Relaxed surfaces of CsSi2AuCl6 (Pa-3)

Miller indices refer to the conventional cell with roughly a = 10.7 Å. A slab's termination, or an adsorbate's site, needn't be the most stable one. Unless it was free, the lattice is the bulk crystal's, which may come from another functional.

A (100) slab (4 Au, 24 Cl, 4 Cs and 8 Si atoms), relaxed in r2SCAN with the first 12 atoms held:
40
Lattice="10.6504 0 0 0 10.6504 0 0 0 27.1176" pbc="T T F"
Si 9.297 3.971 12.25
Si 6.679 9.297 12.25
Cl 10.317 2.619 13.498
Cl 2.723 4.992 13.515
Cl 5.658 7.944 13.498
Cl 2.602 10.317 13.515
Cl 4.992 2.619 13.619
Cl 8.048 4.992 13.602
Cl 0.333 7.944 13.619
Cl 7.927 10.317 13.602
Si 3.971 3.971 14.868
Si 1.354 9.297 14.868
Cl 2.657 0.404 8.234
Cl 2.668 5.729 8.234
Cl 4.996 2.723 8.362
Cl 0.33 8.048 8.362
Si 3.946 1.362 9.561
Si 1.38 6.687 9.561
Cl 2.611 2.62 10.623
Cl 2.714 7.946 10.623
Au 5.299 0.003 10.921
Au 0.026 5.328 10.921
Cs 5.234 5.274 10.924
Cs 0.091 10.599 10.924
Cl 7.955 2.72 11.207
Cl 8.02 8.045 11.207
Cl 2.63 2.72 15.911
Cl 2.695 8.045 15.911
Au 10.624 0.003 16.196
Au 5.351 5.328 16.196
Cs 10.559 5.274 16.194
Cs 5.416 10.599 16.194
Cl 7.936 2.62 16.494
Cl 8.039 7.946 16.494
Si 9.271 1.362 17.556
Si 6.705 6.687 17.556
Cl 10.321 2.723 18.756
Cl 5.655 8.048 18.756
Cl 7.982 0.404 18.884
Cl 7.994 5.729 18.884

A (210) slab (12 Au, 72 Cl, 12 Cs and 24 Si atoms), relaxed in r2SCAN with the first 84 atoms held:
120
Lattice="10.6504 0 0 0 23.815 0 0 0 35.026" pbc="T T F"
Au 0 0 12.75
Cs 5.325 0 12.75
Cs 0 11.908 12.75
Au 5.325 11.908 12.75
Cl 7.944 5.683 12.953
Cl 8.031 17.59 12.953
Cl 4.992 3.499 13.929
Cl 10.317 3.607 13.875
Cl 0.333 15.406 13.929
Cl 5.658 15.514 13.875
Cl 2.602 9.714 14.219
Cl 2.723 21.622 14.219
Cl 7.927 9.636 14.258
Cl 8.048 21.544 14.258
Si 9.297 5.328 14.526
Si 6.679 17.236 14.526
Si 6.679 11.302 14.566
Si 9.297 23.21 14.566
Cl 2.619 1.516 15.036
Cl 2.706 13.423 15.036
Au 0 7.145 15.132
Cs 5.325 7.145 15.132
Cs 0 19.052 15.132
Au 5.325 19.052 15.132
Cl 7.944 0.866 15.227
Cl 8.031 12.773 15.227
Si 3.971 2.987 15.697
Si 1.354 8.961 15.737
Si 1.354 14.894 15.697
Si 3.971 20.868 15.737
Cl 8.048 4.575 16.044
Cl 2.723 4.653 16.005
Cl 7.927 16.483 16.044
Cl 2.602 16.56 16.005
Cl 5.658 10.79 16.334
Cl 10.317 22.698 16.334
Cl 0.333 10.682 16.388
Cl 4.992 22.59 16.388
Cl 2.706 8.606 17.31
Cl 2.619 20.514 17.31
Cs 0 2.382 17.513
Au 5.325 2.382 17.513
Au 0 14.289 17.513
Cs 5.325 14.289 17.513
Cl 8.031 8.064 17.716
Cl 7.944 19.972 17.716
Cl 5.658 5.988 18.638
Cl 10.317 17.896 18.638
Cl 0.333 5.88 18.692
Cl 4.992 17.788 18.692
Cl 7.927 0.11 19.021
Cl 2.602 0.188 18.982
Cl 8.048 12.018 19.021
Cl 2.723 12.096 18.982
Si 6.679 1.776 19.329
Si 6.679 7.71 19.289
Si 9.297 13.684 19.329
Si 9.297 19.617 19.289
Cl 2.706 3.897 19.799
Cl 2.619 15.805 19.799
Cs 0 9.526 19.895
Au 5.325 9.526 19.895
Au 0 21.434 19.895
Cs 5.325 21.434 19.895
Cl 8.031 3.247 19.99
Cl 7.944 15.155 19.99
Si 1.354 5.368 20.46
Si 3.971 11.342 20.5
Si 3.971 17.276 20.46
Si 1.354 23.25 20.5
Cl 2.602 7.034 20.768
Cl 7.927 6.957 20.807
Cl 2.723 18.942 20.768
Cl 8.048 18.864 20.807
Cl 5.658 1.264 21.097
Cl 10.317 13.172 21.097
Cl 0.333 1.156 21.151
Cl 4.992 13.064 21.151
Cl 2.619 10.988 22.073
Cl 2.706 22.895 22.073
Au 0 4.763 22.276
Cs 5.325 4.763 22.276
Cs 0 16.671 22.276
Au 5.325 16.671 22.276
Cl 8.041 3.282 8.32
Cl 0.488 1.022 9.13
Cl 4.773 12.833 9.118
Cl 5.856 0.984 9.213
Cl 2.592 6.991 9.489
Si 6.697 2.784 9.854
Cs 0.065 4.439 10.416
Cl 2.728 22.781 10.399
Au 5.244 4.516 10.488
Cl 2.529 10.858 10.49
Si 1.401 0.494 10.929
Si 3.892 12.408 10.941
Si 3.88 6.352 11.021
Cl 2.7 2.138 11.254
Cl 2.575 14.016 11.265
Cl 8.003 2.112 11.389
Cl 4.914 8.079 11.595
Cl 2.516 6.093 12.619
Cl 7.841 10.577 22.407
Cl 10.239 8.591 23.431
Cl 2.678 14.559 23.637
Cl 7.901 2.654 23.761
Cl 8.025 14.532 23.772
Si 9.205 10.318 24.005
Si 9.218 4.263 24.085
Si 6.726 16.177 24.097
Cl 7.854 5.813 24.536
Au 10.569 12.155 24.538
Cs 5.391 12.232 24.61
Cl 8.054 17.704 24.627
Si 1.372 13.887 25.172
Cl 7.917 9.68 25.537
Cl 0.531 15.687 25.813
Cl 10.098 3.838 25.908
Cl 5.813 15.648 25.896
Cl 2.716 13.389 26.706

A (110) slab (8 Au, 48 Cl, 8 Cs and 16 Si atoms), relaxed in r2SCAN with the first 50 atoms held:
80
Lattice="10.6504 0 0 0 15.062 0 0 0 35.1837" pbc="T T F"
Cl 2.619 9.607 13.548
Cl 2.706 2.161 13.633
Cl 2.602 5.443 13.56
Cl 7.927 5.382 13.622
Si 1.354 3.765 13.794
Si 6.679 0 13.858
Cl 8.031 1.604 14.019
Cl 2.602 13.446 14.031
Cl 7.944 9.221 14.105
Cl 7.927 13.384 14.093
Cl 10.317 7.543 15.636
Cl 5.658 0.073 15.697
Au 0 3.765 15.709
Cs 5.325 3.765 15.709
Cl 4.992 7.457 15.721
Si 9.297 9.382 15.709
Au 0 11.296 15.709
Cs 5.325 11.296 15.709
Si 1.354 13.211 15.709
Cl 0.333 15.05 15.783
Cl 2.723 9.209 17.325
Cl 2.706 13.372 17.314
Cl 2.619 5.927 17.399
Cl 8.048 9.147 17.387
Si 9.297 3.765 17.624
Si 3.971 7.531 17.56
Cl 2.723 2.149 17.797
Cl 7.944 5.37 17.785
Cl 8.048 2.088 17.858
Cl 8.031 12.986 17.87
Cl 5.658 11.308 19.401
Cs 0 0 19.475
Au 5.325 0 19.475
Si 3.971 1.915 19.475
Cl 4.992 3.754 19.548
Cl 10.317 3.839 19.463
Cs 0 7.531 19.475
Au 5.325 7.531 19.475
Cl 0.333 11.223 19.486
Si 6.679 13.147 19.475
Cl 2.619 2.076 21.079
Cl 2.602 12.974 21.091
Cl 2.706 9.692 21.164
Cl 7.927 12.913 21.153
Si 1.354 11.296 21.325
Si 6.679 7.531 21.389
Cl 7.944 1.69 21.636
Cl 2.602 5.915 21.562
Cl 7.927 5.853 21.624
Cl 8.031 9.135 21.55
Cl 4.787 14.714 8.256
Cl 2.61 1.544 9.844
Cl 2.436 13.367 10.116
Si 3.858 14.929 10.09
Cl 8.069 5.524 10.35
Cl 2.609 9.52 10.297
Cl 5.761 3.689 11.835
Cl 0.345 3.722 11.946
Si 6.67 5.56 11.921
Si 3.942 9.375 11.912
Cl 4.978 11.192 11.937
Cs 0.105 0.116 12.036
Au 5.278 7.448 11.958
Cs 10.645 7.438 12.044
Au 5.27 15.016 11.978
Cs 5.319 3.858 23.14
Cs 5.431 11.181 23.148
Cl 10.303 0.105 23.247
Au 10.603 3.848 23.226
Cl 5.671 7.574 23.238
Au 10.596 11.343 23.206
Si 9.267 1.921 23.272
Si 1.345 5.736 23.262
Cl 0.435 7.607 23.348
Cl 2.743 5.772 24.834
Cl 7.935 1.776 24.887
Si 9.183 11.429 25.094
Cl 7.762 12.992 25.068
Cl 7.935 9.753 25.34
Cl 10.112 11.645 26.928

A (111) slab (8 Au, 48 Cl, 8 Cs and 16 Si atoms), relaxed in r2SCAN with the first 18 atoms held:
80
Lattice="15.062 0 0 7.531 13.044 0 0 0 29.0434" pbc="T T F"
Si 0 0 13.792
Cl 9.68 1.156 14.32
Cl 3.692 4.083 14.32
Cl 16.666 7.685 14.339
Cl 9.221 7.805 14.32
Cl 13.384 7.812 14.339
Cl 15.135 10.591 14.339
Cs 7.531 4.348 14.522
Cs 15.062 4.348 14.522
Cs 11.296 10.87 14.522
Cs 18.827 10.87 14.522
Cl 1.678 0.884 14.704
Cl 5.841 0.891 14.724
Cl 13.458 1.011 14.704
Cl 11.37 4.613 14.724
Cl 5.382 7.54 14.724
Cl 7.457 11.149 14.704
Si 15.062 8.696 15.251
Cl 20.9 12.356 8.091
Cl 15.27 1.981 8.213
Cl 9.113 12.07 8.178
Cl 13.497 5.438 8.595
Cl 18.692 8.946 8.566
Cl 13.023 11.761 8.627
Cs 3.623 1.845 8.724
Cs 15.108 8.634 8.711
Si 15.027 0.055 9.078
Si 13.234 5.442 10.696
Si 18.81 8.794 10.668
Si 13.209 11.826 10.756
Cl 12.974 9.797 11.245
Cl 20.406 10.002 11.202
Cl 13.489 3.453 11.252
Cl 15.082 6.31 11.307
Cl 17.131 9.952 11.255
Cl 11.35 12.626 11.341
Au 15.047 0.023 11.436
Au 11.31 6.534 11.476
Au 18.804 6.594 11.49
Au 15.109 12.962 11.51
Cl 11.308 0.365 11.586
Cl 2.132 3.174 11.595
Cl 5.411 3.221 11.638
Cl 9.122 9.601 11.584
Cl 9.507 3.134 11.697
Cl 7.554 6.695 11.715
Si 9.477 1.11 12.221
Si 3.741 4.374 12.241
Si 9.368 7.629 12.221
Si 5.61 1.042 16.803
Si 11.317 4.401 16.824
Si 5.685 7.674 16.798
Cl 9.58 5.457 17.346
Cl 7.407 1.984 17.412
Cl 5.508 5.644 17.415
Cl 12.883 5.633 17.443
Cl 18.881 8.462 17.43
Cl 13.457 12.096 17.421
Au 7.603 8.785 17.549
Au 3.65 2.074 17.559
Au 11.413 2.175 17.566
Au 15.037 8.696 17.606
Cl 16.63 5.175 17.676
Cl 11.332 9.05 17.67
Cl 17.354 11.833 17.662
Cl 9.698 11.887 17.803
Cl 20.622 11.8 17.896
Cl 14.944 2.38 17.962
Si 16.809 3.174 18.376
Si 9.525 9.872 18.363
Si 19 13.011 18.35
Si 15.01 8.7 19.955
Cs 18.499 6.528 20.259
Cs 15.309 12.812 20.265
Cl 9.741 9.908 20.43
Cl 18.804 12.8 20.449
Cl 16.803 3.451 20.47
Cl 16.763 9.568 20.833
Cl 14.956 6.849 20.925
Cl 13.511 9.808 20.908
